Relaxed structures from a DFT study of these cases:
- a 2-atom Nb cluster on Ru(0001)
- a single Nb adatom on Ru(0001)
- a 3-atom Nb cluster on Ru(0001)
- a 4-atom Nb cluster on Ru(0001)
- a 5-atom Nb cluster on Ru(0001)
- a 6-atom Nb cluster on Ru(0001)

They can include metastable forms and reference structures, such as a clean host or a free molecule. Learned potentials proposed many of the starting structures, and made any amorphous part.

A slab (Nb4Ru64), relaxed in RPBE with the first 32 atoms held:
68
Lattice="10.9376 0 0 5.4688 9.4723 0 0 0 25.2491" pbc="T T F"
Ru 0 0 2.028
Ru 2.735 0 2.028
Ru 5.469 0 2.028
Ru 8.203 0 2.028
Ru 1.367 2.368 2.028
Ru 4.102 2.368 2.028
Ru 6.837 2.368 2.028
Ru 9.57 2.368 2.028
Ru 2.735 4.737 2.028
Ru 5.469 4.737 2.028
Ru 8.203 4.737 2.028
Ru 10.937 4.737 2.028
Ru 4.102 7.104 2.028
Ru 6.836 7.104 2.028
Ru 9.57 7.104 2.028
Ru 12.305 7.104 2.028
Ru 2.735 1.579 4.185
Ru 5.469 1.579 4.185
Ru 8.203 1.579 4.185
Ru 10.937 1.579 4.185
Ru 4.102 3.947 4.185
Ru 6.836 3.947 4.185
Ru 9.57 3.947 4.185
Ru 12.305 3.947 4.185
Ru 5.469 6.315 4.185
Ru 8.203 6.315 4.185
Ru 10.937 6.315 4.185
Ru 13.672 6.315 4.185
Ru 6.837 8.683 4.185
Ru 9.57 8.683 4.185
Ru 12.305 8.683 4.185
Ru 15.039 8.683 4.185
Ru 2.733 0.009 6.325
Ru 5.469 0.009 6.325
Ru 8.218 0.008 6.3
Ru 10.922 0.009 6.3
Ru 1.372 2.371 6.328
Ru 4.101 2.368 6.347
Ru 6.829 2.371 6.328
Ru 9.57 2.35 6.3
Ru 2.734 4.735 6.347
Ru 5.468 4.735 6.347
Ru 8.194 4.731 6.325
Ru 10.945 4.731 6.325
Ru 4.101 7.097 6.328
Ru 6.827 7.099 6.325
Ru 9.569 7.104 6.329
Ru 12.312 7.099 6.325
Ru 2.737 1.567 8.435
Ru 5.464 1.568 8.435
Ru 4.101 3.947 8.412
Ru 6.843 3.955 8.435
Ru 9.57 3.997 8.421
Ru 12.296 3.955 8.435
Ru 5.479 6.317 8.435
Ru 8.196 6.311 8.411
Ru 10.943 6.311 8.411
Ru 13.66 6.317 8.435
Ru 6.88 8.657 8.421
Ru 9.57 8.69 8.411
Ru 12.26 8.657 8.421
Ru 8.153 1.607 8.583
Ru 10.987 1.607 8.584
Ru 15.039 8.625 8.584
Nb 9.567 2.535 10.515
Nb 5.613 9.388 10.513
Nb 13.525 9.389 10.515
Nb 9.566 0.791 12.286

A slab (Nb4Ru64), relaxed in PBEsol with the first 32 atoms held:
68
Lattice="10.7644 0 0 5.3822 9.3222 0 0 0 24.8492" pbc="T T F"
Ru 0 0 1.996
Ru 2.692 0 1.996
Ru 5.382 0 1.996
Ru 8.073 0 1.996
Ru 1.345 2.33 1.996
Ru 4.037 2.33 1.996
Ru 6.728 2.33 1.996
Ru 9.419 2.33 1.996
Ru 2.692 4.662 1.996
Ru 5.382 4.662 1.996
Ru 8.073 4.662 1.996
Ru 10.764 4.662 1.996
Ru 4.037 6.992 1.996
Ru 6.728 6.992 1.996
Ru 9.419 6.992 1.996
Ru 12.11 6.992 1.996
Ru 2.692 1.554 4.119
Ru 5.382 1.554 4.119
Ru 8.073 1.554 4.119
Ru 10.764 1.554 4.119
Ru 4.037 3.884 4.119
Ru 6.728 3.884 4.119
Ru 9.419 3.884 4.119
Ru 12.11 3.884 4.119
Ru 5.382 6.215 4.119
Ru 8.073 6.215 4.119
Ru 10.764 6.215 4.119
Ru 13.456 6.215 4.119
Ru 6.728 8.546 4.119
Ru 9.419 8.546 4.119
Ru 12.11 8.546 4.119
Ru 14.801 8.546 4.119
Ru 2.691 0.008 6.227
Ru 5.381 0.008 6.227
Ru 8.086 0.008 6.204
Ru 10.75 0.008 6.204
Ru 1.351 2.334 6.229
Ru 4.036 2.33 6.249
Ru 6.721 2.334 6.229
Ru 9.418 2.314 6.204
Ru 2.69 4.661 6.248
Ru 5.382 4.661 6.248
Ru 8.065 4.657 6.227
Ru 10.771 4.657 6.227
Ru 4.036 6.984 6.23
Ru 6.72 6.986 6.227
Ru 9.418 6.991 6.23
Ru 12.116 6.987 6.227
Ru 2.695 1.545 8.309
Ru 5.377 1.545 8.309
Ru 4.036 3.884 8.286
Ru 6.732 3.892 8.309
Ru 9.418 3.935 8.292
Ru 12.104 3.892 8.309
Ru 5.391 6.215 8.31
Ru 8.066 6.211 8.286
Ru 10.77 6.211 8.286
Ru 13.445 6.215 8.309
Ru 6.772 8.52 8.292
Ru 12.065 8.52 8.292
Ru 9.418 8.552 8.286
Ru 8.026 1.58 8.429
Ru 10.81 1.58 8.429
Ru 14.8 8.492 8.429
Nb 9.417 2.505 10.344
Nb 5.533 9.234 10.343
Nb 13.303 9.235 10.344
Nb 9.416 0.777 12.062

A slab (Nb5Ru64), relaxed in r2SCAN+rVV10 with the first 32 atoms held:
69
Lattice="10.7864 0 0 5.3932 9.3413 0 0 0 24.9" pbc="T T F"
Ru 0 0 2
Ru 2.697 0 2
Ru 5.393 0 2
Ru 8.09 0 2
Ru 1.348 2.335 2
Ru 4.045 2.335 2
Ru 6.742 2.335 2
Ru 9.438 2.335 2
Ru 2.697 4.671 2
Ru 5.393 4.671 2
Ru 8.09 4.671 2
Ru 10.786 4.671 2
Ru 4.045 7.006 2
Ru 6.742 7.006 2
Ru 9.438 7.006 2
Ru 12.135 7.006 2
Ru 2.697 1.557 4.127
Ru 5.393 1.557 4.127
Ru 8.09 1.557 4.127
Ru 10.786 1.557 4.127
Ru 4.045 3.892 4.127
Ru 6.742 3.892 4.127
Ru 9.438 3.892 4.127
Ru 12.135 3.892 4.127
Ru 5.393 6.228 4.127
Ru 8.09 6.228 4.127
Ru 10.786 6.228 4.127
Ru 13.483 6.228 4.127
Ru 6.742 8.563 4.127
Ru 9.438 8.563 4.127
Ru 12.135 8.563 4.127
Ru 14.831 8.563 4.127
Ru 8.095 0.012 6.235
Ru 10.784 0.012 6.209
Ru 1.352 2.324 6.229
Ru 4.04 2.336 6.243
Ru 9.437 2.328 6.25
Ru 2.71 4.662 6.222
Ru 5.406 4.669 6.234
Ru 8.083 4.673 6.249
Ru 10.767 4.659 6.21
Ru 4.051 7.01 6.218
Ru 6.75 6.998 6.209
Ru 9.43 7.016 6.229
Ru 12.134 7.022 6.222
Ru 8.08 9.336 6.229
Ru 10.784 9.337 6.243
Ru 6.737 2.333 6.256
Ru 5.407 1.565 8.315
Ru 8.076 1.567 8.315
Ru 4.043 3.89 8.328
Ru 6.744 3.875 8.315
Ru 9.425 3.885 8.331
Ru 12.136 3.975 8.344
Ru 10.859 6.187 8.343
Ru 13.483 6.228 8.302
Ru 12.131 8.562 8.328
Ru 5.339 6.192 8.394
Ru 6.717 8.549 8.387
Ru 14.774 8.533 8.393
Ru 2.764 1.559 8.478
Ru 10.743 1.607 8.475
Ru 8.111 6.165 8.475
Ru 9.474 8.619 8.478
Nb 1.507 2.588 10.235
Nb 9.737 7.017 10.236
Nb 10.336 0.06 10.346
Nb 6.57 6.584 10.346
Nb 7.673 9.101 10.494

A slab (Nb5Ru64), relaxed in r2SCAN+rVV10 with the first 32 atoms held:
69
Lattice="10.7864 0 0 5.3932 9.3413 0 0 0 24.9" pbc="T T F"
Ru 0 0 2
Ru 2.697 0 2
Ru 5.393 0 2
Ru 8.09 0 2
Ru 1.348 2.335 2
Ru 4.045 2.335 2
Ru 6.742 2.335 2
Ru 9.438 2.335 2
Ru 2.697 4.671 2
Ru 5.393 4.671 2
Ru 8.09 4.671 2
Ru 10.786 4.671 2
Ru 4.045 7.006 2
Ru 6.742 7.006 2
Ru 9.438 7.006 2
Ru 12.135 7.006 2
Ru 2.697 1.557 4.127
Ru 5.393 1.557 4.127
Ru 8.09 1.557 4.127
Ru 10.786 1.557 4.127
Ru 4.045 3.892 4.127
Ru 6.742 3.892 4.127
Ru 9.438 3.892 4.127
Ru 12.135 3.892 4.127
Ru 5.393 6.228 4.127
Ru 8.09 6.228 4.127
Ru 10.786 6.228 4.127
Ru 13.483 6.228 4.127
Ru 6.742 8.563 4.127
Ru 9.438 8.563 4.127
Ru 12.135 8.563 4.127
Ru 14.831 8.563 4.127
Ru 1.354 2.339 6.249
Ru 4.037 2.349 6.22
Ru 6.743 2.326 6.229
Ru 9.424 2.335 6.242
Ru 2.705 4.657 6.22
Ru 5.394 4.671 6.199
Ru 8.094 4.684 6.204
Ru 10.784 4.682 6.248
Ru 6.755 7.003 6.204
Ru 9.43 7.002 6.246
Ru 12.133 7.007 6.239
Ru 14.824 7.012 6.229
Ru 5.385 9.329 6.242
Ru 8.099 9.334 6.248
Ru 10.786 9.34 6.239
Ru 13.476 9.337 6.268
Ru 2.692 1.548 8.313
Ru 5.367 1.509 8.33
Ru 8.092 1.542 8.344
Ru 10.78 1.553 8.303
Ru 9.507 3.843 8.341
Ru 12.124 3.893 8.313
Ru 10.78 6.224 8.318
Ru 13.429 6.229 8.329
Ru 6.733 8.648 8.341
Ru 9.432 8.559 8.318
Ru 12.119 8.554 8.303
Ru 14.82 8.572 8.344
Ru 6.732 3.832 8.381
Ru 5.337 6.25 8.381
Ru 8.116 6.243 8.511
Ru 4.035 3.887 8.577
Nb 8.135 4.518 10.321
Nb 6.633 7.123 10.321
Nb 5.543 3.026 10.407
Nb 4.046 5.624 10.407
Nb 6.046 5.049 11.925

A slab (Nb5Ru64, net moment 1.1 μB), relaxed in r2SCAN+rVV10 with the first 32 atoms held:
69
Lattice="10.7864 0 0 5.3932 9.3413 0 0 0 24.9" pbc="T T F"
Ru 0 0 2
Ru 2.697 0 2
Ru 5.393 0 2
Ru 8.09 0 2
Ru 1.348 2.335 2
Ru 4.045 2.335 2
Ru 6.742 2.335 2
Ru 9.438 2.335 2
Ru 2.697 4.671 2
Ru 5.393 4.671 2
Ru 8.09 4.671 2
Ru 10.786 4.671 2
Ru 4.045 7.006 2
Ru 6.742 7.006 2
Ru 9.438 7.006 2
Ru 12.135 7.006 2
Ru 2.697 1.557 4.127
Ru 5.393 1.557 4.127
Ru 8.09 1.557 4.127
Ru 10.786 1.557 4.127
Ru 4.045 3.892 4.127
Ru 6.742 3.892 4.127
Ru 9.438 3.892 4.127
Ru 12.135 3.892 4.127
Ru 5.393 6.228 4.127
Ru 8.09 6.228 4.127
Ru 10.786 6.228 4.127
Ru 13.483 6.228 4.127
Ru 6.742 8.563 4.127
Ru 9.438 8.563 4.127
Ru 12.135 8.563 4.127
Ru 14.831 8.563 4.127
Ru 1.361 2.341 6.218
Ru 4.033 2.341 6.218
Ru 6.745 2.351 6.235
Ru 9.435 2.351 6.235
Ru 2.697 4.654 6.225
Ru 5.395 4.669 6.243
Ru 10.785 4.669 6.243
Ru 4.053 7 6.236
Ru 12.127 7 6.236
Ru 5.396 9.339 6.22
Ru 8.09 9.325 6.225
Ru 10.784 9.339 6.22
Ru 13.483 9.338 6.242
Ru 8.09 4.665 6.26
Ru 6.756 7.015 6.252
Ru 9.424 7.015 6.253
Ru 5.455 1.533 8.293
Ru 10.725 1.533 8.293
Ru 8.09 1.563 8.295
Ru 6.746 3.888 8.318
Ru 9.434 3.889 8.318
Ru 5.385 6.221 8.326
Ru 8.09 6.213 8.327
Ru 10.795 6.221 8.326
Ru 13.483 6.282 8.32
Ru 12.138 8.549 8.31
Ru 14.829 8.548 8.31
Ru 2.697 1.527 8.426
Ru 6.648 8.519 8.447
Ru 9.532 8.519 8.447
Ru 4.088 3.908 8.467
Ru 12.092 3.908 8.467
Nb 8.09 8.929 10.273
Nb 4.25 2.214 10.361
Nb 11.93 2.213 10.361
Nb 13.483 4.78 10.364
Nb 2.697 2.836 12.14

A slab (Nb5Ru64), relaxed in RPBE with the first 32 atoms held:
69
Lattice="10.9376 0 0 5.4688 9.4723 0 0 0 25.2491" pbc="T T F"
Ru 0 0 2.028
Ru 2.735 0 2.028
Ru 5.469 0 2.028
Ru 8.203 0 2.028
Ru 1.367 2.368 2.028
Ru 4.102 2.368 2.028
Ru 6.837 2.368 2.028
Ru 9.57 2.368 2.028
Ru 2.735 4.737 2.028
Ru 5.469 4.737 2.028
Ru 8.203 4.737 2.028
Ru 10.937 4.737 2.028
Ru 4.102 7.104 2.028
Ru 6.836 7.104 2.028
Ru 9.57 7.104 2.028
Ru 12.305 7.104 2.028
Ru 2.735 1.579 4.185
Ru 5.469 1.579 4.185
Ru 8.203 1.579 4.185
Ru 10.937 1.579 4.185
Ru 4.102 3.947 4.185
Ru 6.836 3.947 4.185
Ru 9.57 3.947 4.185
Ru 12.305 3.947 4.185
Ru 5.469 6.315 4.185
Ru 8.203 6.315 4.185
Ru 10.937 6.315 4.185
Ru 13.672 6.315 4.185
Ru 6.837 8.683 4.185
Ru 9.57 8.683 4.185
Ru 12.305 8.683 4.185
Ru 15.039 8.683 4.185
Ru 8.208 0.011 6.322
Ru 10.934 0.011 6.292
Ru 1.371 2.358 6.313
Ru 4.096 2.368 6.329
Ru 6.832 2.366 6.344
Ru 9.569 2.361 6.335
Ru 2.746 4.727 6.308
Ru 5.481 4.735 6.322
Ru 8.196 4.738 6.335
Ru 10.917 4.724 6.296
Ru 4.107 7.107 6.305
Ru 6.843 7.096 6.292
Ru 9.563 7.113 6.313
Ru 12.302 7.119 6.308
Ru 8.192 9.466 6.312
Ru 10.935 9.467 6.328
Ru 5.481 1.586 8.426
Ru 8.189 1.588 8.428
Ru 4.097 3.945 8.439
Ru 6.837 3.93 8.427
Ru 9.555 3.938 8.442
Ru 13.671 6.314 8.411
Ru 12.301 8.68 8.439
Ru 12.306 4.028 8.469
Ru 5.418 6.281 8.516
Ru 11.008 6.275 8.469
Ru 6.816 8.671 8.504
Ru 14.984 8.657 8.516
Ru 2.802 1.58 8.598
Ru 10.892 1.627 8.591
Ru 8.222 6.251 8.591
Ru 9.605 8.741 8.598
Nb 1.52 2.607 10.371
Nb 9.854 7.119 10.371
Nb 10.506 0.06 10.483
Nb 6.673 6.7 10.483
Nb 7.793 9.236 10.63

A slab (Nb5Ru64), relaxed in PBEsol with the first 32 atoms held:
69
Lattice="10.7644 0 0 5.3822 9.3222 0 0 0 24.8492" pbc="T T F"
Ru 0 0 1.996
Ru 2.692 0 1.996
Ru 5.382 0 1.996
Ru 8.073 0 1.996
Ru 1.345 2.33 1.996
Ru 4.037 2.33 1.996
Ru 6.728 2.33 1.996
Ru 9.419 2.33 1.996
Ru 2.692 4.662 1.996
Ru 5.382 4.662 1.996
Ru 8.073 4.662 1.996
Ru 10.764 4.662 1.996
Ru 4.037 6.992 1.996
Ru 6.728 6.992 1.996
Ru 9.419 6.992 1.996
Ru 12.11 6.992 1.996
Ru 2.692 1.554 4.119
Ru 5.382 1.554 4.119
Ru 8.073 1.554 4.119
Ru 10.764 1.554 4.119
Ru 4.037 3.884 4.119
Ru 6.728 3.884 4.119
Ru 9.419 3.884 4.119
Ru 12.11 3.884 4.119
Ru 5.382 6.215 4.119
Ru 8.073 6.215 4.119
Ru 10.764 6.215 4.119
Ru 13.456 6.215 4.119
Ru 6.728 8.546 4.119
Ru 9.419 8.546 4.119
Ru 12.11 8.546 4.119
Ru 14.801 8.546 4.119
Ru 8.077 0.011 6.226
Ru 10.762 0.01 6.197
Ru 1.35 2.32 6.217
Ru 4.032 2.332 6.23
Ru 6.724 2.329 6.246
Ru 9.416 2.326 6.237
Ru 2.703 4.653 6.211
Ru 5.393 4.659 6.225
Ru 8.068 4.662 6.236
Ru 10.745 4.65 6.2
Ru 4.04 6.994 6.209
Ru 6.735 6.985 6.197
Ru 9.412 7.001 6.218
Ru 12.108 7.006 6.211
Ru 8.063 9.317 6.214
Ru 10.763 9.318 6.23
Ru 5.397 1.563 8.3
Ru 8.062 1.562 8.303
Ru 4.032 3.882 8.316
Ru 6.729 3.87 8.303
Ru 9.405 3.876 8.32
Ru 12.11 3.962 8.331
Ru 10.832 6.177 8.332
Ru 13.454 6.214 8.29
Ru 12.105 8.543 8.316
Ru 10.725 1.601 8.443
Ru 5.331 6.182 8.373
Ru 8.094 6.157 8.443
Ru 6.709 8.534 8.357
Ru 14.746 8.518 8.373
Ru 2.756 1.551 8.45
Ru 9.448 8.603 8.45
Nb 1.506 2.563 10.219
Nb 9.7 7.016 10.219
Nb 10.348 0.066 10.323
Nb 6.576 6.599 10.323
Nb 7.669 9.089 10.476

A slab (Nb5Ru64), relaxed in RPBE with the first 32 atoms held:
69
Lattice="10.9376 0 0 5.4688 9.4723 0 0 0 25.2491" pbc="T T F"
Ru 0 0 2.028
Ru 2.735 0 2.028
Ru 5.469 0 2.028
Ru 8.203 0 2.028
Ru 1.367 2.368 2.028
Ru 4.102 2.368 2.028
Ru 6.837 2.368 2.028
Ru 9.57 2.368 2.028
Ru 2.735 4.737 2.028
Ru 5.469 4.737 2.028
Ru 8.203 4.737 2.028
Ru 10.937 4.737 2.028
Ru 4.102 7.104 2.028
Ru 6.836 7.104 2.028
Ru 9.57 7.104 2.028
Ru 12.305 7.104 2.028
Ru 2.735 1.579 4.185
Ru 5.469 1.579 4.185
Ru 8.203 1.579 4.185
Ru 10.937 1.579 4.185
Ru 4.102 3.947 4.185
Ru 6.836 3.947 4.185
Ru 9.57 3.947 4.185
Ru 12.305 3.947 4.185
Ru 5.469 6.315 4.185
Ru 8.203 6.315 4.185
Ru 10.937 6.315 4.185
Ru 13.672 6.315 4.185
Ru 6.837 8.683 4.185
Ru 9.57 8.683 4.185
Ru 12.305 8.683 4.185
Ru 15.039 8.683 4.185
Ru 1.374 2.372 6.334
Ru 4.094 2.383 6.307
Ru 6.837 2.359 6.314
Ru 9.556 2.368 6.329
Ru 2.744 4.722 6.307
Ru 5.47 4.737 6.282
Ru 8.208 4.749 6.288
Ru 10.935 4.748 6.335
Ru 6.849 7.102 6.288
Ru 9.562 7.099 6.334
Ru 12.303 7.106 6.327
Ru 15.032 7.11 6.314
Ru 5.461 9.46 6.328
Ru 8.212 9.465 6.335
Ru 10.938 9.47 6.327
Ru 13.665 9.468 6.355
Ru 5.443 1.537 8.443
Ru 2.73 1.571 8.425
Ru 10.932 1.575 8.414
Ru 12.296 3.947 8.425
Ru 10.931 6.312 8.431
Ru 13.623 6.313 8.443
Ru 9.564 8.679 8.431
Ru 12.288 8.674 8.415
Ru 8.206 1.566 8.455
Ru 6.83 3.882 8.5
Ru 9.638 3.898 8.457
Ru 5.41 6.342 8.5
Ru 15.029 8.692 8.455
Ru 6.827 8.766 8.457
Ru 8.227 6.329 8.638
Ru 4.096 3.944 8.714
Nb 8.235 4.588 10.462
Nb 6.724 7.207 10.462
Nb 5.63 3.092 10.558
Nb 4.126 5.699 10.558
Nb 6.136 5.122 12.096

A slab (Nb5Ru64), relaxed in PBEsol with the first 32 atoms held:
69
Lattice="10.7644 0 0 5.3822 9.3222 0 0 0 24.8492" pbc="T T F"
Ru 0 0 1.996
Ru 2.692 0 1.996
Ru 5.382 0 1.996
Ru 8.073 0 1.996
Ru 1.345 2.33 1.996
Ru 4.037 2.33 1.996
Ru 6.728 2.33 1.996
Ru 9.419 2.33 1.996
Ru 2.692 4.662 1.996
Ru 5.382 4.662 1.996
Ru 8.073 4.662 1.996
Ru 10.764 4.662 1.996
Ru 4.037 6.992 1.996
Ru 6.728 6.992 1.996
Ru 9.419 6.992 1.996
Ru 12.11 6.992 1.996
Ru 2.692 1.554 4.119
Ru 5.382 1.554 4.119
Ru 8.073 1.554 4.119
Ru 10.764 1.554 4.119
Ru 4.037 3.884 4.119
Ru 6.728 3.884 4.119
Ru 9.419 3.884 4.119
Ru 12.11 3.884 4.119
Ru 5.382 6.215 4.119
Ru 8.073 6.215 4.119
Ru 10.764 6.215 4.119
Ru 13.456 6.215 4.119
Ru 6.728 8.546 4.119
Ru 9.419 8.546 4.119
Ru 12.11 8.546 4.119
Ru 14.801 8.546 4.119
Ru 1.352 2.334 6.236
Ru 4.028 2.343 6.21
Ru 6.73 2.32 6.215
Ru 9.405 2.329 6.232
Ru 2.698 4.647 6.21
Ru 5.382 4.661 6.185
Ru 8.078 4.674 6.192
Ru 10.764 4.672 6.236
Ru 6.741 6.989 6.192
Ru 9.412 6.988 6.236
Ru 12.108 6.993 6.229
Ru 14.793 6.999 6.215
Ru 8.082 9.317 6.236
Ru 10.764 9.32 6.229
Ru 16.139 9.311 6.232
Ru 13.449 9.319 6.257
Ru 2.687 1.546 8.3
Ru 5.357 1.513 8.315
Ru 8.075 1.542 8.332
Ru 10.759 1.551 8.29
Ru 9.481 3.838 8.326
Ru 12.101 3.885 8.299
Ru 10.759 6.214 8.306
Ru 13.408 6.214 8.315
Ru 9.415 8.542 8.306
Ru 12.093 8.536 8.29
Ru 6.719 8.623 8.326
Ru 14.791 8.553 8.332
Ru 6.72 3.829 8.351
Ru 5.33 6.236 8.351
Ru 4.03 3.881 8.547
Ru 8.097 6.228 8.486
Nb 8.113 4.511 10.301
Nb 6.618 7.102 10.301
Nb 5.542 3.03 10.383
Nb 4.05 5.616 10.384
Nb 6.041 5.042 11.876

A slab (Nb6Ru64), relaxed in r2SCAN+rVV10 with the first 32 atoms held:
70
Lattice="10.7864 0 0 5.3932 9.3413 0 0 0 24.9" pbc="T T F"
Ru 0 0 2
Ru 2.697 0 2
Ru 5.393 0 2
Ru 8.09 0 2
Ru 1.348 2.335 2
Ru 4.045 2.335 2
Ru 6.742 2.335 2
Ru 9.438 2.335 2
Ru 2.697 4.671 2
Ru 5.393 4.671 2
Ru 8.09 4.671 2
Ru 10.786 4.671 2
Ru 4.045 7.006 2
Ru 6.742 7.006 2
Ru 9.438 7.006 2
Ru 12.135 7.006 2
Ru 2.697 1.557 4.127
Ru 5.393 1.557 4.127
Ru 8.09 1.557 4.127
Ru 10.786 1.557 4.127
Ru 4.045 3.892 4.127
Ru 6.742 3.892 4.127
Ru 9.438 3.892 4.127
Ru 12.135 3.892 4.127
Ru 5.393 6.228 4.127
Ru 8.09 6.228 4.127
Ru 10.786 6.228 4.127
Ru 13.483 6.228 4.127
Ru 6.742 8.563 4.127
Ru 9.438 8.563 4.127
Ru 12.135 8.563 4.127
Ru 14.831 8.563 4.127
Ru 0.003 0.001 6.214
Ru 2.723 0.004 6.23
Ru 1.366 2.328 6.218
Ru 4.034 2.337 6.228
Ru 6.757 2.349 6.225
Ru 9.428 2.33 6.231
Ru 2.704 4.668 6.221
Ru 5.407 4.683 6.237
Ru 8.075 4.673 6.238
Ru 10.78 4.701 6.214
Ru 6.749 6.998 6.216
Ru 12.142 7.004 6.249
Ru 14.83 7.006 6.213
Ru 10.771 9.332 6.223
Ru 13.479 9.331 6.236
Ru 9.434 7.003 6.253
Ru 5.495 1.483 8.327
Ru 8.109 1.56 8.332
Ru 10.801 1.552 8.315
Ru 12.063 3.86 8.331
Ru 10.794 6.243 8.336
Ru 9.452 8.562 8.341
Ru 12.115 8.557 8.314
Ru 9.502 3.849 8.358
Ru 4.067 3.903 8.432
Ru 5.388 6.234 8.404
Ru 6.74 8.623 8.379
Ru 14.833 8.629 8.385
Ru 2.667 1.548 8.512
Ru 6.697 3.838 8.53
Ru 8.156 6.238 8.475
Ru 13.43 6.227 8.457
Nb 4.292 2.092 10.231
Nb 8.187 4.439 10.261
Nb 13.27 4.468 10.294
Nb 6.963 7.384 10.324
Nb 14.524 7.363 10.342
Nb 5.32 5.126 10.58

A slab (Nb6Ru64), relaxed in r2SCAN+rVV10 with the first 32 atoms held:
70
Lattice="10.7864 0 0 5.3932 9.3413 0 0 0 24.9" pbc="T T F"
Ru 0 0 2
Ru 2.697 0 2
Ru 5.393 0 2
Ru 8.09 0 2
Ru 1.348 2.335 2
Ru 4.045 2.335 2
Ru 6.742 2.335 2
Ru 9.438 2.335 2
Ru 2.697 4.671 2
Ru 5.393 4.671 2
Ru 8.09 4.671 2
Ru 10.786 4.671 2
Ru 4.045 7.006 2
Ru 6.742 7.006 2
Ru 9.438 7.006 2
Ru 12.135 7.006 2
Ru 2.697 1.557 4.127
Ru 5.393 1.557 4.127
Ru 8.09 1.557 4.127
Ru 10.786 1.557 4.127
Ru 4.045 3.892 4.127
Ru 6.742 3.892 4.127
Ru 9.438 3.892 4.127
Ru 12.135 3.892 4.127
Ru 5.393 6.228 4.127
Ru 8.09 6.228 4.127
Ru 10.786 6.228 4.127
Ru 13.483 6.228 4.127
Ru 6.742 8.563 4.127
Ru 9.438 8.563 4.127
Ru 12.135 8.563 4.127
Ru 14.831 8.563 4.127
Ru 5.385 0.009 6.219
Ru 4.049 2.323 6.219
Ru 6.74 2.334 6.203
Ru 9.448 2.345 6.206
Ru 12.129 2.338 6.229
Ru 5.389 4.676 6.229
Ru 8.103 4.675 6.206
Ru 10.786 4.67 6.233
Ru 13.469 4.678 6.223
Ru 6.731 6.991 6.248
Ru 9.437 7 6.229
Ru 12.134 6.991 6.223
Ru 13.485 9.335 6.229
Ru 16.161 9.34 6.248
Ru 2.705 0.005 6.253
Ru 14.828 7.004 6.266
Ru 10.838 1.506 8.346
Ru 2.693 1.559 8.321
Ru 4.015 3.906 8.329
Ru 5.38 6.238 8.338
Ru 13.475 6.223 8.322
Ru 8.071 6.298 8.346
Ru 12.132 8.53 8.329
Ru 14.834 8.547 8.338
Ru 6.742 8.563 8.302
Ru 9.438 8.558 8.321
Ru 8.082 1.51 8.37
Ru 12.19 3.84 8.423
Ru 6.697 3.909 8.37
Ru 9.414 3.879 8.447
Ru 10.768 6.302 8.422
Ru 5.385 1.552 8.576
Nb 11.087 4.845 10.243
Nb 6.884 0.692 10.414
Nb 9.461 2.177 10.375
Nb 5.389 3.279 10.414
Nb 7.963 4.769 10.375
Nb 7.414 2.723 11.945

A slab (Nb6Ru64, net moment 1.4 μB), relaxed in r2SCAN+rVV10 with the first 32 atoms held:
70
Lattice="10.7864 0 0 5.3932 9.3413 0 0 0 24.9" pbc="T T F"
Ru 0 0 2
Ru 2.697 0 2
Ru 5.393 0 2
Ru 8.09 0 2
Ru 1.348 2.335 2
Ru 4.045 2.335 2
Ru 6.742 2.335 2
Ru 9.438 2.335 2
Ru 2.697 4.671 2
Ru 5.393 4.671 2
Ru 8.09 4.671 2
Ru 10.786 4.671 2
Ru 4.045 7.006 2
Ru 6.742 7.006 2
Ru 9.438 7.006 2
Ru 12.135 7.006 2
Ru 2.697 1.557 4.127
Ru 5.393 1.557 4.127
Ru 8.09 1.557 4.127
Ru 10.786 1.557 4.127
Ru 4.045 3.892 4.127
Ru 6.742 3.892 4.127
Ru 9.438 3.892 4.127
Ru 12.135 3.892 4.127
Ru 5.393 6.228 4.127
Ru 8.09 6.228 4.127
Ru 10.786 6.228 4.127
Ru 13.483 6.228 4.127
Ru 6.742 8.563 4.127
Ru 9.438 8.563 4.127
Ru 12.135 8.563 4.127
Ru 14.831 8.563 4.127
Ru 0 0 6.213
Ru 1.362 2.338 6.227
Ru 4.037 2.339 6.223
Ru 6.747 2.342 6.213
Ru 9.437 2.35 6.241
Ru 2.7 4.659 6.224
Ru 5.406 4.679 6.231
Ru 10.789 4.669 6.25
Ru 4.046 7.008 6.211
Ru 6.751 7 6.247
Ru 12.12 7.001 6.239
Ru 8.089 9.328 6.232
Ru 10.783 9.333 6.212
Ru 13.488 9.339 6.24
Ru 8.076 4.675 6.258
Ru 9.427 7.016 6.257
Ru 5.452 1.522 8.267
Ru 10.739 1.542 8.309
Ru 8.106 1.559 8.304
Ru 9.446 3.895 8.326
Ru 10.788 6.219 8.325
Ru 13.471 6.278 8.302
Ru 12.141 8.549 8.303
Ru 14.831 8.564 8.317
Ru 2.71 1.546 8.435
Ru 6.827 3.821 8.443
Ru 4.062 3.888 8.428
Ru 8.112 6.214 8.391
Ru 5.357 6.304 8.447
Ru 9.541 8.524 8.439
Ru 6.658 8.552 8.443
Ru 12.117 3.905 8.474
Nb 5.848 4.934 10.266
Nb 8.09 8.839 10.259
Nb 4.299 2.207 10.356
Nb 12.016 2.239 10.383
Nb 13.526 4.843 10.379
Nb 2.87 3.048 12.157
